Relaxed crystal structures

Sr2YbNbO6 (P21/c), relaxed in r2SCAN:
{"group": "P2_1/c", "cell": {"a": 5.787, "b": 5.832, "c": 10.014, "beta": 125.09}, "sites": [["Sr", "4e", 0.2568, 0.0335, 0.7498], ["Yb", "2a", 0, 0, 0], ["Nb", "2d", 0.5, 0, 0.5], ["O", "4e", 0.187, 0.022, 0.2631], ["O", "4e", 0.2648, 0.7015, 0.0382], ["O", "4e", 0.3437, 0.2253, 0.0425]]}

Ca2ThHfO6 (P21/c), relaxed in r2SCAN:
{"group": "P2_1/n", "cell": {"a": 5.717, "b": 5.966, "c": 8.303, "beta": 90.2}, "sites": [["Ca", "4e", 0.9865, 0.0504, 0.2443], ["Th", "2c", 0.5, 0, 0.5], ["Hf", "2b", 0.5, 0, 0], ["O", "4e", 0.1245, 0.4367, 0.265], ["O", "4e", 0.6764, 0.2928, 0.0741], ["O", "4e", 0.2011, 0.1805, 0.9407]]}

SrCaHf2O6 (P21/m), relaxed in r2SCAN:
{"group": "P2_1/m", "cell": {"a": 5.758, "b": 8.085, "c": 5.669, "beta": 89.83}, "sites": [["Ca", "2e", 0.0391, 0.25, 0.9928], ["Sr", "2e", 0.5361, 0.25, 0.5071], ["Hf", "2c", 0, 0, 0.5], ["Hf", "2b", 0.5, 0, 0], ["O", "2e", 0.4544, 0.25, 0.074], ["O", "2e", 0.9929, 0.25, 0.4072], ["O", "4f", 0.2931, 0.0346, 0.7057], ["O", "4f", 0.7959, 0.0528, 0.7967]]}

SrCaHf2O6 (R3), relaxed in r2SCAN:
{"group": "R3", "cell": {"a": 5.718, "c": 14.171}, "sites": [["Ca", "3a", 0, 0, 0.273], ["Sr", "3a", 0, 0, 0.7573], ["Hf", "3a", 0, 0, -0.0004], ["Hf", "3a", 0, 0, 0.5017], ["O", "9b", 0.4126, 0.0048, 0.2443], ["O", "9b", 0.5734, 0.0115, 0.7413]]}

SrCaHf2O6 (R3), relaxed in r2SCAN:
{"group": "R3", "cell": {"a": 5.598, "c": 15.576}, "sites": [["Sr", "3a", 0, 0, 0.361], ["Ca", "3a", 0, 0, 0.6311], ["Hf", "3a", 0, 0, 0.1453], ["Hf", "3a", 0, 0, 0.84], ["O", "9b", 0.3162, 0.0305, 0.2321], ["O", "9b", 0.6849, 0.9332, 0.7483]]}
